Relaxed structures: amorphous Zr66Si15Al10Ti9 oxide

A learned potential made each cell by melting and quenching, and DFT then relaxed it at 0 K.

A cell of the glass, with its volume free (Al4O66Si5Ti3Zr22), relaxed in r2SCAN+rVV10:
100
Lattice="10.6489 0 0 0 10.6489 0 0 0 10.6489" pbc="T T T"
Zr 0.202 2.337 0.425
O 9.06 1.311 0.576
O 5.042 6.669 0.767
Al 7.47 9.032 0.827
O 3.205 10.233 0.848
O 6.281 2.51 0.872
O 3.969 3.971 0.86
O 1.167 4.291 0.891
O 9.247 9.371 0.993
O 2.172 1.965 1.099
O 7.689 5.086 1.126
Zr 3.487 8.13 1.086
O 6.487 10.492 1.107
Si 9.437 0.211 1.722
O 2.549 6.307 1.719
Zr 5.801 4.565 1.79
O 10.505 6.606 1.776
Zr 9.545 4.797 1.942
O 0.339 0.4 2.085
Zr 2.57 3.654 2.39
Zr 2.368 0.339 2.543
O 10.433 2.997 2.511
O 7.266 8.387 2.517
Zr 6.108 1.302 2.557
O 4.18 1.429 2.615
O 2.127 8.639 2.666
O 8.383 0.397 2.932
Ti 1.261 6.859 2.87
O 4.69 8.176 3.045
O 6.757 3.2 3.212
O 4.241 4.219 3.35
O 6.195 5.94 3.265
Si 6.181 7.52 3.374
O 1.345 4.986 3.651
O 9.038 4.619 3.91
O 1.926 2.196 3.966
O 9.771 8.761 4.108
Zr 8.023 9.572 4.334
O 3.085 10.351 4.358
Al 7.863 3.448 4.525
O 6.423 0.667 4.573
Zr 0.221 3.31 4.592
Zr 3.33 8.32 4.642
O 1.371 7.505 4.746
O 6.599 8.044 4.89
O 3.532 6.274 4.971
O 9.172 2.493 5.363
Zr 4.619 4.543 5.351
O 4.446 2.424 5.639
Zr 2.842 0.986 5.889
Si 5.841 1.435 5.942
O 6.783 2.989 5.896
Ti 1.82 5.908 5.931
O 0.305 4.85 5.991
Zr 10.537 8.632 5.999
O 6.146 5.522 6.067
O 1.032 10.381 6.1
O 8.761 9.839 6.164
O 4.715 0.284 6.493
O 9.051 7.163 6.467
O 3.616 8.543 6.574
O 1.423 2.318 6.701
O 2.942 4.54 6.688
Zr 6.975 7.054 6.96
O 1.034 7.061 7.106
O 6.913 1.015 7.182
Ti 8.28 2.504 7.207
O 6.594 9.08 7.444
Zr 9.995 5.827 7.742
Al 7.973 10.283 7.689
O 9.29 1.112 7.846
O 9.135 3.953 7.832
Zr 0.583 0.578 7.975
Al 2.01 3.507 7.991
Zr 4.672 9.438 7.97
O 2.721 0.243 8.074
O 10.378 9.28 8.143
O 5.472 6.991 8.406
O 7.981 6.028 8.465
O 0.994 4.813 8.632
O 7.305 2.723 8.926
O 3.546 3.125 9.036
O 1.211 2.271 9.211
O 4.924 0.58 9.39
O 7.869 10.205 9.463
O 3.256 5.685 9.628
O 10.295 6.83 9.582
Zr 7.8 4.483 9.718
Si 4.143 4.377 9.923
O 5.74 4.687 9.933
O 0.879 0.034 10.035
Zr 3 1.023 9.97
Si 5.617 7.315 9.993
O 4.557 8.623 9.976
Zr 6.749 1.109 10.063
Zr 10.604 8.823 10.067
Zr 1.379 5.903 10.33
O 7.113 7.758 10.383
O 1.751 8.004 10.533
O 9.552 3.893 10.644

A cell of the glass, with its volume free (Al4O68Si5Ti3Zr23), relaxed in r2SCAN+rVV10:
103
Lattice="10.9578 0 0 0 10.9578 0 0 0 10.9578" pbc="T T T"
O 2.638 9.218 0
O 5.465 2.471 0.258
Al 2.83 6.18 0.347
O 1.219 0.448 0.525
O 9.097 0.371 0.471
Si 1.165 9.746 0.518
O 9.498 4.304 0.569
O 4.46 6.899 0.57
Zr 4.558 9.397 0.595
O 10.543 6.977 0.664
Si 2.595 1.384 0.804
Zr 8.024 9.581 0.819
Ti 9.059 6.085 0.915
O 7.363 6.996 1.121
O 3.747 0.353 1.329
Zr 9.67 2.306 1.323
O 5.978 4.752 1.426
O 6.268 10.611 1.394
Si 6.199 3.161 1.623
O 7.724 2.62 1.655
O 2.293 2.568 1.827
O 2.011 5.915 1.875
O 0.809 9.184 1.976
Zr 5.68 6.728 2.314
Zr 0.431 7.123 2.544
O 4.595 8.635 2.5
O 9.016 9.142 2.457
O 10.628 3.424 2.74
O 9.398 6.315 2.8
O 10.151 1.018 2.852
O 5.444 2.45 2.871
Zr 5.247 0.486 2.981
Zr 1.676 4.069 3.125
O 6.702 7.809 3.745
O 4.808 6.044 3.916
Zr 10.323 10.214 3.914
O 3.645 10.597 3.999
O 0.788 5.692 4.068
Zr 8.598 7.523 4.264
O 10.82 8.122 4.276
Ti 10.187 2.38 4.359
O 6.402 10.791 4.401
O 3.078 3.912 4.488
O 2.47 7.701 4.549
Zr 4.228 8.393 4.591
O 0.933 2.633 4.777
O 1.124 10.667 4.906
O 8.804 9.376 5.026
O 9.263 3.768 5.135
O 9.475 0.817 5.186
O 7.504 5.785 5.231
Si 2.658 10.83 5.279
Al 5.711 5.752 5.394
Zr 0.977 6.876 5.743
O 9.771 6.39 5.918
Zr 7.664 10.884 5.929
Si 8.82 5.073 5.96
O 5.044 7.241 6.146
O 3.172 1.181 6.183
Zr 2.323 3.221 6.18
O 3.32 9.653 6.248
O 5.516 4.361 6.403
O 7.32 1.789 6.538
O 1.365 5.028 6.597
O 5.882 10.378 7.154
O 2.633 7.044 7.439
Zr 6.683 3.294 7.539
O 8.423 4.524 7.466
O 8.215 9.459 7.467
O 0.935 2.335 7.566
O 0.399 8.221 7.554
Zr 4.093 0.016 7.806
Al 4.494 7.128 7.829
O 3.15 3.721 8.033
O 6.332 7.225 8.401
O 5.196 1.959 8.49
O 2.16 10.683 8.518
O 10.108 0.216 8.627
Zr 1.943 5.364 8.598
O 4.203 8.781 8.579
Zr 9.869 9.155 8.574
Zr 6.597 9.218 8.726
Zr 2.078 8.592 8.807
O 0.054 4.916 9.013
Zr 0.953 1.31 9.104
O 4.275 5.865 9.081
O 7.881 2.387 9.343
O 6.165 4.327 9.414
Zr 9.306 4.184 9.459
Al 8.972 1.005 9.735
Zr 4.22 3.679 9.699
O 7.45 10.945 9.652
O 4.949 10.807 9.798
Ti 6.131 1.255 9.954
O 8.288 5.855 10.019
O 1.927 6.951 9.991
O 8.591 8.662 9.992
O 0.359 9.314 10.124
O 2.793 1.927 10.21
O 10.31 2.281 10.182
Zr 6.275 6.26 10.164
O 2.706 4.575 10.596
O 6.19 8.631 10.68

A cell of the glass, with its volume free (Al2O67Si6Ti3Zr23), relaxed in r2SCAN+rVV10:
101
Lattice="10.7241 0 0 0 10.7241 0 0 0 10.7241" pbc="T T T"
O 7.127 5.774 0.141
Zr 1.141 0.879 0.205
O 8.058 3.329 0.186
O 2.404 7.323 0.214
O 0.792 9.418 0.224
O 3.199 4.045 0.292
O 3.052 0.983 0.962
O 6.247 0.989 1.091
Si 1.719 4.181 1.054
O 8.55 10.603 1.12
Zr 4.695 2.582 1.195
O 4.726 6.635 1.472
O 1.176 2.741 1.563
Zr 7.874 4.671 1.692
Zr 6.526 9.739 1.734
Zr 10.061 9.383 1.825
O 4.429 9.517 1.826
O 0.303 0.436 2.023
O 5.982 3.888 1.963
O 8.235 8.389 2.024
O 1.272 5.32 2.108
Zr 3.043 7.908 2.157
O 0.691 7.8 2.33
O 9.364 6.13 2.444
Al 3.388 0.145 2.538
O 9.228 3.531 2.701
O 3.524 3.932 2.699
Si 0.21 6.32 2.795
O 4.529 1.509 3.035
Al 0.679 1.897 3.074
Zr 4.889 5.404 3.286
O 6.971 5.65 3.316
Ti 7.778 7.294 3.437
O 2.505 9.511 3.434
O 6.171 8.201 3.507
O 2.15 1.133 3.743
O 3.418 6.76 3.654
O 7.049 10.702 3.701
O 9.752 9.495 3.929
O 9.942 1.573 4.075
Si 9.088 2.999 4.17
O 0.992 3.342 4.26
Ti 8.709 0.164 4.408
Zr 3.062 2.958 4.427
O 0.382 6.327 4.441
O 7.641 2.355 4.609
Zr 5.669 1.308 4.718
O 4.652 10.162 4.773
O 5.077 3.672 4.861
O 8.388 7.52 5.089
O 5.273 6.341 5.434
Zr 5.362 8.39 5.43
Zr 2.61 10.42 5.362
O 9.432 3.852 5.516
O 3.806 1.489 5.667
O 2.77 4.566 5.67
Zr 10.248 7.96 5.66
Zr 0.749 4.714 5.817
O 0.732 9.554 6.024
O 8.695 0.336 6.172
O 3.447 8.559 6.463
O 6.313 1.493 6.646
Zr 4.823 4.816 6.611
O 1.518 1.098 6.696
Zr 8.077 2.612 6.775
O 6.519 9.128 6.79
O 10.471 6.34 6.895
O 6.73 4.205 7.186
O 9.444 8.612 7.484
Zr 10.277 10.684 7.513
O 9.926 2.085 7.598
O 3.145 6.14 7.732
O 3.941 3.316 7.842
O 1.05 4.21 7.778
Si 3.291 7.784 7.921
Si 2.131 1.118 8.188
O 3.597 0.484 8.289
Zr 5.262 1.582 8.367
Ti 9.431 6.766 8.444
O 1.902 8.314 8.606
Zr 7.333 9.206 8.592
O 7.616 2.407 8.7
O 9.046 4.865 8.734
O 7.666 7.141 8.7
O 4.601 8.057 8.83
O 1.06 0.101 8.937
Zr 2.763 4.439 8.982
O 8.858 10.527 9.032
O 5.157 5.353 9.102
Zr 10.388 3.383 9.159
O 6.357 0.191 9.259
O 1.881 2.338 9.277
Zr 6.959 4.351 9.327
O 10.542 7.277 9.826
O 5.472 2.81 10.003
Si 1.245 8.064 10.083
O 10.103 1.817 10.396
O 0.918 4.54 10.369
Zr 5.494 6.988 10.374
Zr 7.909 1.245 10.471
O 6.57 8.702 10.647

A cell of the glass, with its volume free (Al4O66Si5Ti3Zr22), relaxed in r2SCAN+rVV10:
100
Lattice="10.8791 0 0 0 10.8791 0 0 0 10.8791" pbc="T T T"
O 1.699 7.948 0.076
O 4.31 9.043 0.412
O 7.095 9.12 0.355
O 10.039 7.955 0.469
Zr 5.857 10.681 0.478
O 10.179 0.571 0.647
O 1.728 3.361 0.664
O 1.782 0.261 0.801
O 9.106 5.404 0.995
Zr 8.154 7.567 0.973
Zr 3.071 1.892 1.133
Si 5.012 4.875 1.309
O 7.534 0.751 1.441
O 4.582 6.478 1.439
Zr 10.832 4.401 1.532
Si 4.297 8.074 1.799
O 4.259 3.537 1.981
Zr 0.976 7.921 1.995
O 4.789 0.677 2.171
O 6.349 4.689 2.225
O 0.898 5.949 2.171
Zr 0.424 0.735 2.434
O 2.881 8.249 2.535
O 10.554 2.742 2.662
O 5.434 8.805 2.745
O 0.101 9.616 2.66
Si 7.96 0.256 2.943
O 7.819 6.959 2.872
O 2.241 1.661 2.977
O 8.134 9.522 3.028
Zr 5.823 2.622 3.291
O 7.856 3.137 3.492
O 9.321 0.824 3.578
O 9.668 5.014 3.791
O 6.73 0.727 3.903
Zr 7.513 5.16 3.932
O 10.736 7.529 3.862
Al 9.485 2.605 4.149
Zr 4.906 10.477 4.068
Ti 7.266 8.267 4.15
Si 10.807 6.032 4.437
O 0.691 0.282 4.474
O 1.373 5.331 4.618
O 4.529 1.758 4.729
O 5.785 4.018 4.8
O 6.33 6.711 4.803
Zr 10.456 9.446 4.763
Zr 2.302 1.28 5.029
O 3.262 10.408 5.005
O 5.975 9.156 5.319
O 0.068 2.657 5.36
O 8.625 8.191 5.405
O 8.607 2.317 5.832
O 2.67 3.249 5.778
O 7.984 5.028 6.11
O 10.424 6.001 6.082
Al 5.563 7.595 6.129
O 0.787 8.832 6.107
Zr 4.563 3.42 6.321
Zr 0.983 4.262 6.263
O 3.849 7.359 6.302
O 9.906 10.553 6.609
Ti 7.695 3.404 7.001
O 1.687 0.948 7.092
Zr 10.091 1.594 7.128
Zr 8.766 6.824 7.056
O 6.126 2.471 7.268
O 4.588 5.099 7.546
O 6.656 7.201 7.517
Al 0.106 9.488 7.588
Ti 3.127 6.497 7.663
O 0.13 3.277 7.911
O 2.011 4.941 7.958
O 3.834 2.308 8.122
O 9.855 8.231 8.157
Si 2.749 1.103 8.336
O 8.585 2.6 8.385
O 1.756 7.559 8.37
O 6.938 4.456 8.632
O 9.435 5.853 8.74
O 3.475 10.587 8.76
O 10.127 0.765 9.067
Zr 5.799 6.059 9.081
O 4.139 7.272 9.069
O 0.926 9.757 9.209
Zr 5.828 2.553 9.422
Zr 1.16 3.764 9.543
O 1.788 1.63 9.583
O 6.832 0.737 9.739
Zr 0.093 7.27 9.653
Zr 2.892 8.867 9.656
Zr 8.539 4.622 10.12
Al 0.59 0.332 10.246
Zr 8.732 1.461 10.416
O 0.587 5.452 10.383
O 7.235 6.415 10.442
O 10.074 3.249 10.56
O 5.046 4.567 10.561
O 4.61 1.549 10.677
O 7.372 3.034 10.751

A cell of the glass, with its volume free (Al4O68Si5Ti3Zr23), relaxed in r2SCAN+rVV10:
103
Lattice="10.9325 0 0 0 10.9325 0 0 0 10.9325" pbc="T T T"
Al 9.566 0.638 0.018
O 4.971 7.39 0.039
O 3.473 2.11 0.214
O 5.96 10.02 0.392
O 6.02 1.899 0.589
Zr 7.702 3.257 0.738
O 10.401 10.206 1
O 6.392 4.982 1.057
Zr 3.093 6.992 1.081
O 9.04 1.622 1.397
Si 4.583 1.953 1.438
O 8.951 4.697 1.412
O 1.272 8.469 1.417
Zr 7.766 6.386 1.644
O 3.753 8.985 1.56
O 0.291 3.333 1.777
Zr 10.892 5.291 1.883
O 9.693 7.168 1.882
O 4.336 0.518 2.208
O 1.982 5.621 2.195
O 1.355 0.939 2.329
Zr 5.722 9.626 2.315
O 4.465 3.185 2.453
Zr 10.5 8.905 2.545
O 6.72 7.875 2.632
Zr 2.536 10.342 2.68
O 4.3 6.377 2.751
Si 0.821 2.351 2.928
O 7.367 2.931 2.87
O 7.114 10.798 2.948
Zr 8.444 1.219 3.264
Zr 3.334 4.583 3.436
O 7.466 5.601 3.696
O 1.923 3.147 3.787
O 10.439 2.059 3.95
O 1.069 9.365 3.89
O 9.578 10.48 3.959
O 10.674 5.75 4.075
O 4.796 8.946 4.104
Zr 5.633 6.933 4.208
O 9.251 8.101 4.299
O 2.941 10.91 4.596
Zr 6.988 3.727 4.695
O 5.206 4.813 4.826
Ti 8.859 6.317 4.928
O 7.383 1.669 5.153
O 2.703 5.361 5.19
Si 9.107 9.49 5.16
O 8.933 4.072 5.302
Al 4.157 9.928 5.422
O 7.258 7.152 5.647
Ti 10.215 2.773 5.712
Zr 0.876 5.67 5.794
Zr 1.263 10.134 5.869
O 7.781 9.9 5.958
O 4.795 7.193 6.122
O 10.244 9.435 6.314
Al 6.882 0.465 6.365
O 1.157 7.58 6.354
O 5.463 10.368 6.435
O 0.759 1.023 6.534
O 0.532 3.735 6.533
O 9.714 6.334 6.474
O 2.954 9.355 6.549
O 6.681 3.954 6.831
Zr 4.97 5.258 6.988
O 9.478 2.05 7.201
Zr 6.309 8.303 7.236
Zr 10.361 7.874 7.778
O 6.959 1.284 7.937
O 3.086 5.795 7.906
Zr 2.615 7.803 7.921
O 8.321 8.041 8.007
O 6.067 6.415 8.244
Zr 0.527 2.056 8.325
Zr 7.987 3.129 8.259
O 1.029 9.204 8.321
O 0.465 6.152 8.35
O 4.434 8.476 8.379
O 2.432 1.561 8.702
O 4.721 4.148 8.791
O 9.981 3.848 8.964
O 6.581 9.455 8.983
O 1.491 3.886 9.244
Al 3.089 4.602 9.271
Si 0.198 4.925 9.398
O 4.642 0.364 9.474
O 10.892 0.712 9.76
O 7.295 4.233 9.783
O 10.057 8.364 9.809
Ti 8.149 8.593 9.777
Zr 6.685 0.503 9.885
Si 3.235 1.023 9.959
O 8.274 1.916 10.044
O 2.476 8.015 10.095
Zr 5.686 5.604 10.162
Zr 4.403 9.213 10.249
Zr 0.827 9.436 10.43
O 8.374 10.357 10.427
O 2.574 10.6 10.641
O 7.548 7.137 10.685
O 3.574 5.37 10.76
O 0.229 5.593 10.849

A cell of the glass, with its volume free (Al2O67Si5Ti4Zr23), relaxed in r2SCAN+rVV10:
101
Lattice="10.5688 0 0 0 10.5688 0 0 0 10.5688" pbc="T T T"
Si 10.492 4.497 0.038
Zr 6.311 7.588 0.083
Ti 4.105 9.97 0.255
Zr 0.853 10.085 0.308
O 6.525 3.133 0.455
O 8.973 4.226 0.622
Zr 2.278 2.275 0.726
Zr 9.432 7.665 0.845
O 5.868 10.46 0.802
O 1.069 3.995 1.006
O 4.299 8.323 1.004
O 2.778 0.22 1.2
O 3.745 3.582 1.261
O 0.463 1.231 1.398
O 5.851 5.992 1.372
O 1.377 8.414 1.445
O 9.728 9.583 1.489
O 8.166 1.403 1.555
O 3.094 5.983 1.585
O 7.413 8.379 1.558
Al 6.933 2.563 2.051
O 9.709 6.424 2.328
Zr 2.834 7.801 2.605
Zr 9.698 0.602 2.774
Zr 6.299 9.651 2.85
O 5.896 1.43 2.88
O 2.042 2.561 2.963
O 7.271 3.875 3.118
Zr 2.791 4.457 3.106
O 4.357 9.216 3.305
Zr 6.19 5.67 3.412
O 1.539 6.162 3.45
O 4.758 3.894 3.711
Si 10.506 6.11 3.711
O 8.106 10.074 3.7
O 6.549 7.774 4.036
O 4.011 6.307 4.063
O 0.529 0.19 4.239
O 10.281 4.561 4.176
O 9.054 1.863 4.377
Ti 5.283 2.241 4.383
O 7.96 5.778 4.511
O 2.291 8.538 4.528
O 3.742 1.285 4.666
Zr 8.565 3.797 4.836
O 10.122 7.324 4.776
Zr 1.796 1.855 4.86
O 5.872 10.524 4.95
O 2.365 3.814 5.229
Zr 3.958 9.729 5.247
Zr 8.03 7.646 5.428
Zr 7.765 0.499 5.513
O 6.727 2.449 5.531
Zr 0.708 9.164 5.649
O 5.713 5.473 5.666
Si 4.28 6.267 5.668
O 9.251 9.404 5.863
O 2.232 0.053 6.004
O 4.42 7.761 6.338
O 9.019 4.001 6.795
O 7.115 9.22 6.833
O 1.036 2.304 6.93
O 3.63 5.475 6.95
O 7.611 6.435 7.108
O 8.629 0.867 7.311
Zr 2.144 4.048 7.381
O 1.964 8.211 7.355
O 4.257 9.98 7.373
O 3.633 2.129 7.452
O 9.882 7.527 7.549
O 0.847 5.613 7.615
O 0.408 10.332 7.614
Zr 6.013 5.214 7.719
Zr 2.412 0.465 8.015
Zr 9.269 5.555 8.013
Zr 9.123 9.415 8.093
Al 5.977 9.819 8.071
Ti 3.649 8.015 8.244
Zr 10.068 1.844 8.351
O 6.031 1.002 8.555
Si 4.775 2.078 8.642
O 5.348 3.576 8.673
Ti 0.985 7.219 8.661
O 10.435 3.777 9.122
O 7.573 4.808 9.052
O 5.186 6.301 9.161
O 2.73 4.049 9.346
O 5.097 8.786 9.26
O 7.405 9.519 9.303
O 8.268 2.407 9.368
O 2.703 6.882 9.382
O 1.306 1.385 9.54
O 2.674 9.546 9.472
O 9.526 0.289 9.713
O 10.544 8.534 9.683
O 3.911 1.414 9.864
O 8.116 7.067 9.994
O 10.539 6.069 10.103
Si 7.789 3.707 10.202
Zr 7.532 0.712 10.278
Zr 3.89 5.178 10.554
